Relaxed surfaces of Te3Pb2Se2Bi2 (P-3m1)

Miller indices refer to the conventional cell with roughly a = 4.3 Å, c = 17.0 Å. A slab's termination, or an adsorbate's site, needn't be the most stable one. Unless it was free, the lattice is the bulk crystal's, which may come from another functional.

A (0001) slab (2 Bi, 2 Pb, 2 Se and 3 Te atoms), relaxed in r2SCAN+rVV10:
9
Lattice="4.3692 0 0 -2.1846 3.7838 0 0 0 28.9988" pbc="T T F"
Te 2.185 1.261 7.233
Bi 0 0 8.937
Se 0 2.523 10.777
Pb 2.185 1.261 12.505
Te 0 0 14.499
Pb 0 2.523 16.493
Se 2.185 1.261 18.222
Bi 0 0 20.062
Te 0 2.523 21.766
